Relaxed structures: Cmcm BaCu4S3(010) on Cmcm Ta3N5(001)

1 cell of BaCu4S3(010) on 2 of Ta3N5(001), with [100] along [100]; the film is strained by +1.6% and −1.4% in the plane and −0.1% along its normal. The learned potential PET-MAD placed the film on the substrate, for up to three pairs of terminations. DFT then relaxed up to 6 Å on each side of the interface, with the rest of the substrate held and the rest of the film rigid, and the same atoms of each slab alone.

The interface (8 Ba, 32 Cu, 50 N, 24 S and 30 Ta atoms), relaxed in r2SCAN+rVV10:
144
Lattice="3.874 0 0 0 10.2404 0 0 0 67.2" pbc="T T F"
N 1.934 2.02 7.133
N 3.871 7.14 7.133
Ta 3.871 1.461 7.399
Ta 1.934 6.581 7.399
N 1.935 4.817 7.856
N 3.872 9.937 7.856
Ta 1.936 3.241 8.959
Ta 3.873 8.361 8.959
N 3.873 2.507 9.068
N 1.936 7.627 9.068
N 1.939 4.658 10.466
N 0.002 9.778 10.466
N 1.937 1.987 10.87
N 3.873 7.107 10.87
Ta 0.002 1.381 11.068
Ta 1.94 6.501 11.068
Ta 1.937 3.752 12.28
Ta 0 8.872 12.28
N 0 3.158 12.42
N 1.937 8.278 12.42
N 0 0.482 12.888
N 1.937 5.602 12.888
Ta 0 2.016 14.232
N 1.937 2.694 14.232
Ta 1.937 7.136 14.232
N 0 7.814 14.232
N 0 0.482 15.575
N 1.937 5.602 15.575
N 0 3.158 16.043
N 1.937 8.278 16.043
Ta 1.937 3.752 16.183
Ta 0 8.872 16.183
Ta 0 1.369 17.416
Ta 1.937 6.489 17.416
N 1.937 1.963 17.556
N 0 7.083 17.556
N 1.937 4.639 18.024
N 0 9.759 18.024
N 0 2.426 19.367
Ta 1.937 3.104 19.367
N 1.937 7.547 19.367
Ta 0 8.224 19.367
N 1.937 4.639 20.711
N 0 9.759 20.711
N 1.937 1.963 21.179
N 0 7.083 21.179
Ta 0 1.369 21.319
Ta 1.937 6.489 21.319
Ta 1.937 3.752 22.552
Ta 0 8.872 22.552
N 0 3.158 22.692
N 1.937 8.278 22.692
N 0 0.482 23.16
N 1.937 5.602 23.16
Ta 0 2.016 24.504
N 1.937 2.694 24.504
Ta 1.937 7.136 24.504
N 0 7.814 24.504
N 0 0.482 25.848
N 1.937 5.602 25.848
N 0 3.158 26.315
N 1.937 8.278 26.315
Ta 1.937 3.752 26.455
Ta 0 8.872 26.455
Ta 3.844 1.379 27.663
Ta 1.964 6.511 27.668
N 0.044 7.099 27.847
N 1.895 1.975 27.85
N 1.874 4.645 28.276
N 0.042 9.781 28.281
N 2.059 7.598 29.623
N 3.759 2.427 29.675
Ta 1.832 3.187 29.691
Ta 0.094 8.316 29.716
N 2.104 4.683 30.914
N 3.791 9.869 31.004
Ta 2.139 6.437 31.346
Ta 3.693 1.426 31.441
N 0.216 7.085 31.399
N 1.739 2.037 31.562
Cu 1.536 2.585 33.418
Ba 0.959 8.928 33.364
S 2.613 6.467 33.893
S 3.082 0.88 34.083
Cu 0.674 5.599 34.612
S 0.956 3.522 35.351
Cu 3.001 2.209 35.992
Cu 2.947 7.395 35.975
Cu 2.957 9.934 36.055
Cu 2.712 4.73 36.151
S 1.005 8.717 36.741
Cu 0.991 6.365 37.287
Cu 1.015 0.777 37.409
S 2.942 1.588 38.172
S 2.942 5.644 38.171
Ba 1.006 3.616 39.622
Ba 2.942 8.737 39.566
S 1.006 0.525 41.022
S 1.005 6.709 41.015
Cu 2.944 1.332 41.825
Cu 2.942 5.901 41.821
S 2.943 3.617 42.319
Cu 1.003 7.499 43.121
Cu 1.008 9.968 43.12
Cu 1.002 2.379 43.197
Cu 1.009 4.85 43.199
S 2.943 8.736 44.002
Cu 2.942 0.786 44.493
Cu 2.943 6.444 44.49
S 1.006 1.588 45.301
S 1.005 5.644 45.3
Ba 1.006 8.737 46.696
Ba 2.942 3.616 46.751
S 2.942 6.709 48.144
S 2.943 0.525 48.151
Cu 1.007 1.332 48.954
Cu 1.004 5.901 48.95
S 1.006 3.617 49.449
Cu 2.945 9.968 50.25
Cu 2.939 2.379 50.326
Cu 2.946 4.85 50.328
Cu 2.94 7.499 50.25
S 1.006 8.736 51.131
Cu 1.005 0.786 51.622
Cu 1.006 6.444 51.62
S 2.942 1.588 52.43
S 2.942 5.644 52.429
Ba 2.942 8.737 53.825
Ba 1.006 3.616 53.88
S 1.006 0.525 55.28
S 1.005 6.709 55.273
Cu 2.943 1.315 56.15
Cu 2.941 5.915 56.143
S 2.943 3.617 56.767
Cu 0.999 7.486 57.37
Cu 1.001 9.985 57.374
Cu 1.007 2.321 57.562
Cu 1.009 4.908 57.561
S 2.938 8.736 57.93
Cu 2.936 0.524 58.893
Cu 2.938 6.704 58.887
S 1.001 1.38 59.644
S 1.003 5.854 59.638
Ba 2.94 3.619 60.129

The strained slab of Cmcm BaCu4S3(010) alone (8 Ba, 32 Cu and 24 S atoms), relaxed in r2SCAN+rVV10:
64
Lattice="3.874 0 0 0 10.2404 0 0 0 40.32" pbc="T T F"
Ba 1.02 8.795 6.779
S 2.956 0.802 7.235
S 2.956 6.548 7.238
Cu 1.019 1.671 7.958
Cu 1.019 5.676 7.957
S 1.017 3.674 8.95
Cu 2.962 7.503 9.331
Cu 2.963 10.094 9.33
Cu 2.952 2.423 9.518
Cu 2.953 4.933 9.511
S 1.023 8.793 10.088
Cu 1.026 0.866 10.738
Cu 1.026 6.473 10.734
S 2.963 1.642 11.605
S 2.963 5.699 11.604
Ba 2.963 8.792 13
Ba 1.026 3.671 13.055
S 1.026 6.763 14.448
S 1.027 0.58 14.455
Cu 2.965 1.386 15.258
Cu 2.962 5.956 15.254
S 2.964 3.672 15.752
Cu 1.023 2.433 16.63
Cu 1.03 4.904 16.632
Cu 1.024 7.553 16.554
Cu 1.028 10.023 16.553
S 2.964 8.79 17.435
Cu 2.963 0.841 17.926
Cu 2.964 6.498 17.924
S 1.026 1.642 18.734
S 1.026 5.699 18.733
Ba 1.026 8.792 20.129
Ba 2.963 3.671 20.184
S 2.964 0.58 21.584
S 2.963 6.763 21.577
Cu 1.028 1.386 22.387
Cu 1.025 5.956 22.383
S 1.027 3.672 22.882
Cu 2.961 7.553 23.683
Cu 2.966 10.023 23.683
Cu 2.96 2.433 23.759
Cu 2.967 4.904 23.761
S 1.027 8.79 24.564
Cu 1.026 0.841 25.055
Cu 1.027 6.498 25.053
S 2.963 1.642 25.863
S 2.963 5.699 25.862
Ba 1.026 3.671 27.313
Ba 2.963 8.792 27.258
S 1.027 0.58 28.713
S 1.026 6.763 28.707
Cu 2.964 1.369 29.583
Cu 2.962 5.97 29.576
S 2.964 3.671 30.2
Cu 1.02 7.54 30.802
Cu 1.022 10.039 30.807
Cu 1.028 2.376 30.995
Cu 1.03 4.963 30.994
S 2.959 8.79 31.363
Cu 2.957 0.578 32.326
Cu 2.959 6.759 32.32
S 1.022 1.434 33.077
S 1.024 5.909 33.072
Ba 2.961 3.673 33.562
